Relaxed structures: amorphous Si70La16Al14 oxynitride with 69% N

A learned potential made each cell by melting and quenching, and DFT then relaxed it at 0 K.

A cell of the glass, with its volume free (Al6La7N41O18Si30), relaxed in r2SCAN+rVV10:
102
Lattice="10.8958 0 0 0 10.8958 0 0 0 10.8958" pbc="T T T"
Si 5.201 6.332 0.145
O 2.412 3.82 0.293
N 6.995 6.477 0.339
N 4.358 7.813 0.26
O 6.749 0.629 0.418
N 0.324 5.714 0.533
Si 5.49 1.811 0.671
O 9.344 7.671 0.669
N 0.101 2.513 0.802
Si 7.728 7.981 0.804
O 0.032 10.723 0.823
Si 2.93 8.693 0.979
O 8.755 4.385 1.086
O 4.14 1.14 1.335
O 4.738 5.139 1.265
Al 10.459 4.201 1.448
N 1.465 8.062 1.515
Si 0.217 1.136 1.817
N 6.438 2.651 1.841
Al 3.127 4.37 1.758
Si 0.931 6.564 1.851
N 7.728 8.795 2.188
N 3.529 9.575 2.298
Si 5.616 4.049 2.411
Si 3.279 0.385 2.509
O 1.957 5.405 2.645
La 10.271 9.072 2.556
N 9.653 1.208 2.734
N 1.64 0.989 2.853
Al 7.657 1.561 2.89
N 4.096 3.59 3.07
O 6.498 5.146 3.15
N 10.65 6.512 3.118
N 10.619 3.871 3.32
Si 7.128 9.327 3.63
O 7.21 0.056 3.673
Si 0.659 5.224 3.844
Si 9.853 2.434 3.935
Si 4.091 9.366 3.917
La 8.411 5.53 4.002
N 3.988 0.189 4.078
N 8.215 2.835 4.159
N 5.627 8.737 4.254
Si 4.199 3.368 4.739
Al 1.688 1.341 4.775
N 8.206 8.351 4.776
O 0.19 8.746 4.858
O 2.95 8.668 4.919
N 5.606 2.315 5.107
Si 4.447 1.062 5.429
N 10.648 1.892 5.393
O 4.451 4.847 5.421
N 1.176 5.288 5.395
N 3.113 2.285 5.501
Si 7.215 2.678 5.537
Al 6.519 8.13 5.743
Si 9.626 8.54 5.727
Si 1.612 9.129 5.762
O 7.17 4.311 5.904
N 1.414 10.815 5.957
Si 10.765 0.385 6.494
Si 5.752 4.901 6.477
Si 0.008 5.527 6.516
N 6.05 6.568 6.597
N 9.612 10.016 6.615
N 8.081 1.826 6.746
N 9.946 7.099 6.676
N 4.588 0.174 6.83
Si 9.73 2.48 6.879
N 6.823 9.378 7.147
N 9.902 4.193 7.159
N 1.589 8.328 7.235
Al 8.063 10.835 7.267
La 3.384 6.437 7.444
N 5.171 3.882 7.702
Si 5.258 9.815 7.703
N 10.448 1.327 7.925
Si 0.306 7.519 7.933
N 0.757 5.825 8.097
N 4.441 8.364 8.22
La 3.79 1.884 8.326
La 7.14 7.135 8.542
Si 10.403 4.819 8.726
O 7.93 0.186 9.082
Si 5.674 4.045 9.328
N 10.767 8.091 9.44
N 5.246 10.382 9.408
O 0.124 3.583 9.532
N 5.063 5.676 9.516
La 0.799 10.323 9.486
N 9.279 5.783 9.644
O 1.908 1.664 9.718
N 7.365 4.02 9.688
Si 4.176 8.986 9.795
Si 6.772 10.464 10.066
La 8.775 2.144 10.153
N 5.088 2.649 10.166
O 7.31 8.948 10.405
N 2.757 9.614 10.437
Si 1.277 2.886 10.534
Si 10.34 6.876 10.512
Si 8.04 5.138 10.724

A cell of the glass, with its volume free (Al6La7N41O18Si30), relaxed in r2SCAN+rVV10:
102
Lattice="10.8698 0 0 0 10.8698 0 0 0 10.8698" pbc="T T T"
N 10.828 9.405 0.095
N 5.473 10.03 0.162
Si 6.98 9.193 0.285
Si 0.222 7.774 0.528
Si 5.327 0.76 0.774
N 6.771 7.62 1.049
O 3.713 0.927 1.08
La 1.936 10.003 1.117
N 9.614 7.197 1.247
Al 0.327 3.101 1.376
Si 3.969 4.475 1.429
Si 9.768 5.49 1.397
N 0.596 5.028 1.536
N 8.015 9.779 1.624
O 9.421 2.666 1.727
N 1.451 7.777 1.736
O 5.507 4.94 1.753
Si 8.272 8.028 1.914
N 6.349 1.118 2.084
N 1.406 1.785 2.188
O 3.203 5.716 2.236
Si 3.071 1.639 2.434
O 3.802 3.134 2.416
Si 1.59 6.215 2.384
Si 7.088 10.652 2.728
N 8.807 5.021 2.757
La 5.333 6.915 3.079
Si 9.234 3.418 3.171
N 8.146 7.817 3.628
O 6.124 9.554 3.591
N 3.226 0.584 3.727
N 10.838 3.422 3.689
Si 0.792 1.971 3.788
La 5.987 3.113 3.82
N 8.266 2.442 4.117
N 1.399 6.156 4.102
O 8.145 10.666 4.149
Al 8.259 6.062 4.169
N 10.772 0.718 4.542
N 6.503 5.459 4.453
Si 7.457 9.061 4.573
Al 1.15 4.405 4.678
O 1.993 2.632 4.836
O 1.397 9.004 4.805
Si 9.006 1.146 4.876
Si 3.14 1.359 5.225
Si 1.688 7.395 5.287
Si 0.906 10.444 5.469
N 4.591 2.03 5.655
N 3.377 7.336 5.808
N 8.574 5.853 6.046
O 3.984 4.637 6.073
Si 6.874 5.256 6.108
N 6.965 8.939 6.096
N 2.339 0.251 6.349
N 0.457 4.582 6.275
La 4.769 9.447 6.431
N 8.65 1.324 6.54
N 0.314 7.266 6.482
N 6.529 3.625 6.593
Si 4.741 3.305 6.737
Si 10.214 5.81 6.668
N 10.644 10.157 6.708
Si 4.054 6.13 6.813
O 5.77 6.223 6.943
Si 7.479 2.365 7.435
Si 9.985 0.749 7.452
Si 0.301 8.685 7.459
N 0.216 2.073 7.662
Si 0.392 3.721 7.701
O 6.349 1.295 7.869
La 7.688 7.87 7.987
N 1.894 8.937 8.029
Si 2.456 10.578 8.098
N 4.064 3.116 8.297
N 10.044 5.101 8.282
N 3.402 5.992 8.426
O 9.997 8.484 8.578
N 4.121 10.689 8.57
N 5.484 8.281 8.736
N 8.206 3.029 8.838
Al 4.93 1.537 8.853
N 9.84 0.351 9.107
N 1.384 4.15 9.075
Si 3.115 4.348 9.127
O 7.454 5.679 9.132
Si 8.653 4.598 9.238
Al 2.372 7.488 9.166
O 1.848 0.453 9.419
Al 0.484 1.473 9.377
Si 4.625 9.39 9.635
Si 0.23 5.294 9.773
Si 9.671 9.649 9.757
N 8.008 9.432 9.872
N 0.848 6.833 10.044
La 5.483 6.181 10.17
O 3.333 8.546 10.319
O 5.682 1.786 10.446
N 3.679 4.483 10.701
N 9.614 4.817 10.667
La 8.416 1.612 10.751
O 0.025 2.283 10.751

A cell of the glass, with its volume free (Al6La6N40O18Si30), relaxed in r2SCAN+rVV10:
100
Lattice="10.7538 0 0 0 10.7538 0 0 0 10.7538" pbc="T T T"
Si 1.787 7.023 0.034
N 9.481 2.885 0.06
Si 10.393 8.139 0.059
La 6.744 9.428 0.099
O 4.726 3.121 0.292
O 8.453 0.266 0.446
N 5.339 0.586 0.47
Si 0.346 2.293 0.523
Si 1.727 10.186 0.535
Si 8.4 3.928 0.834
N 0.348 0.544 0.883
N 7.067 7.136 0.939
La 3.073 4.199 1.132
N 2.589 6.684 1.412
N 9.957 8.861 1.499
Si 9.646 10.544 1.548
O 7.109 3.467 1.785
N 0.819 3.22 1.921
N 2.684 9.624 1.932
Si 5.063 1.072 2.032
N 9.066 4.801 2.185
Si 6.374 7.421 2.433
Si 3.081 7.863 2.497
N 7.055 8.951 2.629
N 3.57 1.563 2.724
Si 10.614 4.366 2.786
N 4.726 7.202 2.817
N 9.037 0.088 3.139
O 4.58 4.209 3.116
Si 7.588 4.409 3.083
La 9.373 7.33 3.101
Si 2.684 0.114 3.192
O 0.516 5.796 3.184
N 6.074 0.801 3.312
N 6.784 5.885 3.346
Si 7.361 10.404 3.483
Al 1.103 2.389 3.694
Si 5.088 5.695 3.682
N 1.173 0.576 3.818
N 2.405 7.778 4.052
Al 3.978 2.807 4.173
N 10.467 3.469 4.236
O 2.364 3.387 4.43
O 3.798 10.16 4.355
O 7.811 3.606 4.512
Al 10.303 10.639 4.482
La 1.962 5.665 5.104
Si 3.069 8.835 5.142
Al 5.382 0.299 5.209
N 7.025 10.149 5.151
Si 9.282 3.939 5.28
N 4.631 5.592 5.278
O 9.136 5.621 5.29
N 9.494 8.591 5.332
N 4.58 2.043 5.775
O 1.821 9.673 5.807
Si 7.777 8.911 5.949
N 9.81 0.566 6.118
N 6.931 7.34 6.084
Si 5.22 6.824 6.243
N 4.205 8.188 6.273
Si 8.136 6.179 6.5
Si 10.468 7.923 6.66
N 9.7 3.479 6.875
N 1.052 6.913 6.915
Si 9.805 1.879 7.124
N 4.828 10.635 7.081
Si 3.858 1.266 7.189
O 7.499 4.928 7.232
Si 1.621 10.196 7.339
La 5.845 3.549 7.494
N 2.069 1.102 7.57
N 9.28 6.93 7.566
N 8.059 9.395 7.636
Si 9.484 10.388 7.593
O 4.909 6.044 7.718
Si 4.249 9.195 7.704
N 0.1 9.353 7.706
N 2.685 9.288 8.235
Al 1.701 7.808 8.405
Si 8.401 7.983 8.536
N 9.51 1.056 8.562
N 4.056 2.076 8.769
La 10.432 4.76 8.989
O 4.917 8.293 8.981
Si 4.37 6.702 9.121
O 7.175 7.128 9.121
Si 2.399 1.675 9.241
N 6.786 2.155 9.322
N 2.704 6.538 9.389
O 9.158 8.585 9.826
Al 8.405 1.58 9.937
N 1.379 2.833 9.977
Si 5.308 1.918 10.108
O 5.248 5.816 10.194
O 2.56 0.42 10.293
O 7.891 4.9 10.336
Si 6.845 6.169 10.412
N 1.248 8.701 10.453
N 0.11 6.486 10.558

A cell of the glass, with its volume free (Al6La7N39O19Si29), relaxed in r2SCAN+rVV10:
100
Lattice="10.7364 0 0 0 10.7364 0 0 0 10.7364" pbc="T T T"
Si 2.647 9.682 0.191
La 9.384 9.839 0.309
Si 5.391 0.276 0.374
Si 9.322 6.003 0.972
N 3.98 10.324 1.088
N 8.386 4.677 1.156
O 8.362 7.361 1.232
O 9.76 2.4 1.312
O 3.22 5.49 1.31
O 1.77 8.837 1.326
Al 0.873 2.39 1.41
N 3.769 2.714 1.352
Si 6.746 4.31 1.419
Si 6.692 7.263 1.436
N 1.435 0.664 1.639
O 6.227 0.661 1.712
O 0.032 6.033 1.728
Al 3.205 1.045 2.077
Si 3.158 4.101 2.121
N 6.196 5.78 2.237
Si 0.989 9.902 2.397
Al 8.866 3.489 2.457
La 3.845 7.816 2.527
O 6.365 8.437 2.503
N 10.11 9.547 2.492
N 7.064 3.054 2.568
N 1.547 3.608 2.677
Si 6.723 1.476 3.029
Al 0.607 5.261 3.276
O 2.154 9.51 3.615
O 7.933 0.679 3.722
O 2.211 6.193 3.66
N 9.769 4.293 3.775
N 2.889 1.321 3.942
N 3.696 3.999 3.87
La 8.296 9.084 3.934
Si 6.336 5.815 4.106
Si 2.234 2.884 4.16
N 5.647 1.666 4.382
N 4.82 6.655 4.407
Si 5.047 3.258 4.707
Si 3.439 5.705 4.674
N 7.947 6.401 4.657
Si 2.55 10.583 4.827
Si 9.267 5.268 5.036
N 6.158 4.41 5.131
N 1.307 3.261 5.502
N 0.177 5.953 5.481
N 4.071 10.19 5.613
N 1.274 0.077 5.817
Si 4.843 0.998 5.785
O 10.073 8.698 5.821
O 6.536 8.877 5.877
La 7.885 2.252 6.007
O 4.298 2.551 6.12
N 9.66 0.966 6.165
N 2.933 5.373 6.213
Al 0.65 1.77 6.328
Si 1.356 4.792 6.345
Si 10.512 10.246 6.379
O 8.938 4.403 6.458
Si 0.116 7.337 6.59
Si 5.315 9.493 6.743
La 7.289 6.926 6.989
N 5.734 0.388 7.175
N 1.448 7.835 7.482
La 4.64 4.517 7.657
N 9.628 6.669 7.654
N 0.878 4.579 8.022
N 1.23 1.901 8.088
Al 9.717 4.787 8.094
N 10.591 10.087 8.073
N 6.62 2.557 8.238
N 5.362 8.516 8.262
O 6.914 5.196 8.478
Si 5.988 1.087 8.738
Si 0.979 8.919 8.665
Si 0.648 0.597 8.92
Si 1.646 3.275 8.972
O 3.949 6.214 9.088
Si 9.538 7.395 9.184
N 8.174 8.34 9.161
N 8.892 3.55 9.301
Si 7.172 3.774 9.281
N 3.263 3.616 9.38
Si 4.568 7.592 9.529
Si 6.656 8.832 9.499
N 1.819 10.232 9.57
N 0.127 8.131 9.929
N 6.587 10.484 9.918
O 10.152 1.135 9.951
N 4.819 1.407 9.961
O 9.635 5.992 10.082
La 1.727 6.078 10.167
O 3.271 8.245 10.291
Si 9.91 2.759 10.361
Si 4.396 2.969 10.497
N 0.786 3.336 10.495
N 6.004 3.825 10.654
N 5.898 7.712 10.658

A cell of the glass, with its volume free (Al6La7N41O18Si30), relaxed in r2SCAN+rVV10:
102
Lattice="10.7446 0 0 0 10.7446 0 0 0 10.7446" pbc="T T T"
La 10.411 0.874 0.039
N 3.557 7.841 0.127
Si 5.131 7.264 0.216
N 5.323 3.754 0.364
Si 0.122 8.598 0.417
Al 7.402 1.595 0.522
Si 2.135 3.713 0.457
N 0.842 6.981 0.496
Si 4.668 2.151 0.644
Al 7.818 9.117 0.796
N 9.45 5.424 0.874
O 8.273 0.106 1.039
La 3.599 9.807 1.198
N 3.081 2.492 1.319
N 5.793 1.183 1.364
O 8.241 2.811 1.453
N 1.057 4.315 1.585
Si 0.187 5.835 1.639
N 5.129 6.323 1.661
Si 8.591 4.321 1.832
O 10.629 9.392 1.8
Si 5.696 4.699 1.855
O 0.017 1.712 2.125
O 7.529 8.462 2.369
N 7.239 5.078 2.455
Si 0.381 3.204 2.679
Si 2.802 1.969 2.947
O 2.678 7.847 2.864
Al 6.964 6.886 2.952
N 2.418 0.281 3.075
O 9.749 4.025 3.109
O 4.915 4.123 3.207
Al 4.034 6.638 3.153
N 0.248 6.401 3.264
La 6.854 0.37 3.443
O 1.606 2.841 3.718
N 4.805 9.694 3.7
La 0.252 10.446 3.695
N 4.238 1.722 3.866
Si 1.662 7.079 3.952
Si 3.716 0.103 4.231
N 5.509 6.952 4.2
O 2.812 5.876 4.252
Al 9.729 5.62 4.431
N 8.256 6.768 4.396
Si 5.122 3.013 4.483
N 6.796 2.651 4.66
Si 5.392 8.515 4.813
N 8.916 0.879 5.094
Si 8.194 8.282 5.074
N 6.867 9.198 5.311
N 1.423 7.91 5.409
Si 8.268 2.419 5.55
N 9.241 3.921 5.543
La 6.822 5.127 5.554
N 9.635 9.004 5.607
N 3.321 0.015 5.863
N 4.455 3.723 5.89
O 4.274 8.29 6.086
O 0.455 0.439 6.272
N 10.156 6.182 6.278
Si 0.012 7.768 6.305
Si 9.593 10.643 6.305
La 3.241 6.007 6.589
Si 10.389 4.55 6.665
Si 2.003 0.522 6.858
O 1.323 4.42 6.87
Si 3.694 9.5 6.999
O 5.739 6.282 7.14
Si 3.994 2.811 7.24
N 7.911 2.305 7.258
N 2.41 2.05 7.465
O 5.083 1.635 7.58
N 2.188 9.79 7.738
N 10.524 8.284 7.989
N 9.039 10.527 7.958
Al 1.209 3.215 8.239
N 10.145 3.788 8.224
N 4.786 9.679 8.306
Si 7.934 1.038 8.419
N 7.465 8.019 8.412
Si 8.455 3.441 8.481
O 4.14 3.951 8.483
N 7.798 5.028 8.48
Si 6.681 6.311 8.462
N 2.014 7.107 8.718
Si 1.364 8.715 8.729
Si 9.042 8.887 8.657
Si 5.091 0.578 8.788
Si 6.262 9.155 9.079
N 6.712 0.126 9.183
La 9.945 6.052 9.369
N 8.355 2.137 9.689
N 5.483 6.144 9.695
Si 4.531 4.722 9.893
O 4.222 1.246 10.009
O 1.345 2.901 9.992
N 1.133 9.573 10.214
Si 2.386 6.759 10.344
N 9.269 8.654 10.372
N 2.946 5.085 10.523
N 6.126 8.676 10.738

A cell of the glass, with its volume free (Al6La7N41O18Si30), relaxed in r2SCAN+rVV10:
102
Lattice="10.7312 0 0 0 10.7312 0 0 0 10.7312" pbc="T T T"
N 6.462 0.637 0.025
O 5.905 7.856 0.15
O 2.98 0.151 0.168
Si 8.056 0.017 0.314
Al 6.309 2.45 0.315
La 2.344 8.651 0.421
O 7.813 3.433 0.489
N 8.264 6.52 0.742
Si 7.497 8.017 0.739
Si 9.381 3.671 0.77
Si 3.331 3.71 0.941
N 0.562 0.371 0.978
N 10.61 4.803 1.223
N 4.979 3.284 1.326
Si 2.206 0.868 1.374
Al 10.034 6.651 1.414
N 2.086 2.622 1.67
N 2.905 5.215 1.754
N 8.581 0.115 2.029
N 9.936 2.563 1.987
O 3.831 7.857 2.095
Si 10.122 0.861 2.22
Si 0.621 3.532 2.208
N 7.134 8.461 2.399
N 5.604 5.638 2.601
Si 4.028 6.305 2.562
N 0.81 6.851 2.625
O 9.766 8.377 2.675
O 2.758 0.185 2.764
Si 5.667 3.793 2.85
Si 8.47 9.374 2.945
O 7.191 3.34 2.996
Si 1.786 5.595 3.111
Si 6.789 6.882 3.17
N 8.186 6.133 3.619
N 10.635 0.87 3.84
N 1.015 4.164 3.782
Si 0.139 7.79 3.847
N 3.068 6.296 4.054
N 4.875 2.915 4.18
La 2.55 1.959 4.346
O 5.795 7.613 4.338
La 3.471 9.027 4.3
La 8.712 2.646 4.418
N 0.983 9.08 4.512
O 8.888 9.678 4.579
O 7.064 0.97 4.909
Si 10.555 10.257 4.876
Si 5.621 1.65 5.248
Si 8.656 6.269 5.163
N 10.309 6.866 5.257
N 4.517 0.39 5.665
Si 3.249 5.79 5.7
Al 4.699 3.889 5.815
Al 1.004 4.072 5.819
N 2.818 4.146 5.937
O 8.706 4.722 5.858
Si 5.738 7.047 5.93
N 4.915 5.624 5.998
O 0.065 2.592 6.053
N 7.472 7.083 6.195
La 7.066 9.753 6.446
N 5.933 2.791 6.528
N 4.731 8.299 6.502
N 10.663 10.614 6.604
N 2.292 1.478 6.688
Si 0.541 6.735 6.729
N 2.318 6.861 6.668
Si 0.685 1.421 7.041
Si 3.481 0.392 7.117
N 0.205 5.046 7.225
N 2.524 9.61 7.328
Si 9.205 4.624 7.447
Si 3.34 8.079 7.509
Si 0.816 9.453 7.605
N 8.553 2.977 7.826
Si 6.834 2.551 7.92
Si 7.72 7.001 7.918
N 0.259 7.892 7.907
O 6.961 0.865 8.079
O 8.433 8.473 8.144
N 8.616 5.727 8.523
N 6.166 6.84 8.512
N 4.296 0.951 8.551
N 0.349 1.659 8.712
O 5.815 9.498 8.818
Si 9.508 2.281 9.05
Al 4.123 2.712 9.042
Si 5.77 0.342 9.2
N 3.617 7.815 9.213
N 5.94 3.084 9.285
Si 5.317 8.007 9.33
O 0.365 9.819 9.287
Al 9.754 8.314 9.435
La 1.127 5.258 9.635
O 9.977 3.582 9.946
Si 0.083 0.528 10.04
N 3.04 3.8 9.993
N 9.153 1.008 10.133
La 6.555 5.376 10.357
O 0.123 7.381 10.629
N 8.454 9.152 10.657
